Relaxed crystal structures

Co5Pd10B (I4), relaxed in r2SCAN:
{"group": "I4", "cell": {"a": 6.179, "c": 11.362}, "sites": [["Co", "2a", 0, 0, 0.995], ["Co", "8c", 0.3996, 0.1942, -0.0012], ["Pd", "2a", 0, 0, 0.654], ["Pd", "8c", 0.3103, 0.8927, 0.161], ["Pd", "2a", 0, 0, 0.355], ["Pd", "8c", 0.4023, 0.2014, 0.3445], ["B", "2a", 0, 0, 0.1736]]}

CoPdPt2 (R3m), relaxed in r2SCAN:
{"group": "R3m", "cell": {"a": 2.72, "c": 26.789}, "sites": [["Co", "3a", 0, 0, 0], ["Pd", "3a", 0, 0, 0.7436], ["Pt", "3a", 0, 0, 0.4986], ["Pt", "3a", 0, 0, 0.256]]}

Co5Ir2Pd8 (I4/m), relaxed in r2SCAN:
{"group": "I4/m", "cell": {"a": 6.059, "c": 11.192}, "sites": [["Co", "2a", 0, 0, 0], ["Co", "8h", 0.4015, 0.219, 0], ["Ir", "4e", 0, 0, 0.3423], ["Pd", "16i", 0.4015, 0.201, 0.3418]]}

Co2IrPd4 (Amm2), relaxed in r2SCAN:
{"group": "Amm2", "cell": {"a": 3.815, "b": 3.826, "c": 26.558}, "sites": [["Ir", "2a", 0, 0, 0], ["Pd", "2b", 0.5, 0, 0.5], ["Pd", "2b", 0.5, 0, 0.076], ["Pd", "2a", 0, 0, 0.5758], ["Pd", "2b", 0.5, 0, 0.9237], ["Pd", "2a", 0, 0, 0.4238], ["Co", "2a", 0, 0, 0.1459], ["Co", "2b", 0.5, 0, 0.6447], ["Co", "2a", 0, 0, 0.854], ["Co", "2b", 0.5, 0, 0.3565], ["Ir", "2b", 0.5, 0, 0.208], ["Pd", "2a", 0, 0, 0.7117], ["Pd", "2b", 0.5, 0, 0.7877], ["Pd", "2a", 0, 0, 0.2878]]}

CoIr2Pd (R3m), relaxed in r2SCAN:
{"group": "R3m", "cell": {"a": 2.694, "c": 26.113}, "sites": [["Co", "3a", 0, 0, 0], ["Pd", "3a", 0, 0, 0.7473], ["Ir", "3a", 0, 0, 0.5027], ["Ir", "3a", 0, 0, 0.2543]]}

Co5Ir2Pd8 (P-1), relaxed in r2SCAN:
{"group": "P-1", "cell": {"a": 6.055, "b": 6.065, "c": 5.91, "alpha": 95.9, "beta": 72.24, "gamma": 89.96}, "sites": [["Co", "1e", 0.5, 0.5, 0], ["Co", "2i", 0.2829, 0.905, -0.0007], ["Co", "2i", 0.0959, 0.2789, -0.0004], ["Ir", "2i", 0.9073, 0.0319, 0.3204], ["Pd", "2i", 0.3082, 0.2315, 0.3158], ["Pd", "2i", 0.7074, 0.4327, 0.3126], ["Pd", "2i", 0.5033, 0.8317, 0.3164], ["Pd", "2i", 0.1058, 0.6303, 0.3149]]}
